Relaxed crystal structures

Y2Ru3Ga (R-3m), relaxed in r2SCAN:
{"group": "R-3m", "cell": {"a": 5.404, "c": 12.753}, "sites": [["Y", "6c", 0, 0, 0.3759], ["Ga", "3a", 0, 0, 0], ["Ru", "9d", 0.5, 0, 0.5]]}

Y2Co3Ga (R-3m), relaxed in r2SCAN:
{"group": "R-3m", "cell": {"a": 5.115, "c": 13.226}, "sites": [["Y", "6c", 0, 0, 0.3828], ["Ga", "3a", 0, 0, 0], ["Co", "9d", 0.5, 0, 0.5]]}

La2Ir3Ga (R-3m), relaxed in r2SCAN:
{"group": "R-3m", "cell": {"a": 5.704, "c": 12.233}, "sites": [["La", "6c", 0, 0, 0.3715], ["Ga", "3a", 0, 0, 0], ["Ir", "9d", 0.5, 0, 0.5]]}

Y2Ni3Ga (R-3m), relaxed in r2SCAN:
{"group": "R-3m", "cell": {"a": 5.233, "c": 12.185}, "sites": [["Y", "6c", 0, 0, 0.3758], ["Ga", "3a", 0, 0, 0], ["Ni", "9d", 0.5, 0, 0.5]]}

Y2Ni3Ga (P63/mmc), relaxed in r2SCAN:
{"group": "P6_3/mmc", "cell": {"a": 5.224, "c": 8.12}, "sites": [["Y", "4f", "1/3", "2/3", 0.0604], ["Ni", "6h", 0.8323, 0.6646, 0.25], ["Ga", "2a", 0, 0, 0]]}

Y2Co3Ga (P63/mmc), relaxed in r2SCAN:
{"group": "P6_3/mmc", "cell": {"a": 5.137, "c": 8.709}, "sites": [["Y", "4f", "1/3", "2/3", 0.0702], ["Co", "6h", 0.8275, 0.655, 0.25], ["Ga", "2a", 0, 0, 0]]}

Sc2Co3Ga (P63/mmc), relaxed in PBEsol:
{"group": "P6_3/mmc", "cell": {"a": 4.971, "c": 7.613}, "sites": [["Sc", "4f", "1/3", "2/3", 0.0641], ["Co", "6h", 0.8254, 0.6508, 0.25], ["Ga", "2a", 0, 0, 0]]}

Zr2Co3Ga (P63/mmc), relaxed in PBEsol:
{"group": "P6_3/mmc", "cell": {"a": 5.004, "c": 7.653}, "sites": [["Zr", "4f", "1/3", "2/3", 0.062], ["Co", "6h", 0.8279, 0.6558, 0.25], ["Ga", "2a", 0, 0, 0]]}

Ta2Co3Ga (P63/mmc), relaxed in PBEsol:
{"group": "P6_3/mmc", "cell": {"a": 4.835, "c": 7.565}, "sites": [["Ta", "4f", "1/3", "2/3", 0.0609], ["Co", "6h", 0.828, 0.656, 0.25], ["Ga", "2a", 0, 0, 0]]}

Zr2Ni3Ga (P63/mmc), relaxed in PBEsol:
{"group": "P6_3/mmc", "cell": {"a": 4.996, "c": 7.85}, "sites": [["Zr", "4f", "1/3", "2/3", 0.0559], ["Ni", "6h", 0.8294, 0.6588, 0.25], ["Ga", "2a", 0, 0, 0]]}

Th2Co3Ga (P63/mmc), relaxed in r2SCAN:
{"group": "P6_3/mmc", "cell": {"a": 5.417, "c": 8.025}, "sites": [["Th", "4f", "1/3", "2/3", 0.0563], ["Co", "6h", 0.836, 0.672, 0.25], ["Ga", "2a", 0, 0, 0]]}

Ce2Co3Ga (P63/mmc), relaxed in r2SCAN:
{"group": "P6_3/mmc", "cell": {"a": 5.309, "c": 7.744}, "sites": [["Ce", "4f", "1/3", "2/3", 0.0614], ["Co", "6h", 0.8334, 0.6668, 0.25], ["Ga", "2a", 0, 0, 0]]}

Sc2Ni3Ga (P63/mmc), relaxed in PBEsol:
{"group": "P6_3/mmc", "cell": {"a": 4.974, "c": 7.779}, "sites": [["Sc", "4f", "1/3", "2/3", 0.0614], ["Ni", "6h", 0.8291, 0.6582, 0.25], ["Ga", "2a", 0, 0, 0]]}

Hf2Co3Ga (P63/mmc), relaxed in r2SCAN:
{"group": "P6_3/mmc", "cell": {"a": 4.928, "c": 8.145}, "sites": [["Hf", "4f", "1/3", "2/3", 0.0703], ["Co", "6h", 0.8262, 0.6524, 0.25], ["Ga", "2a", 0, 0, 0]]}
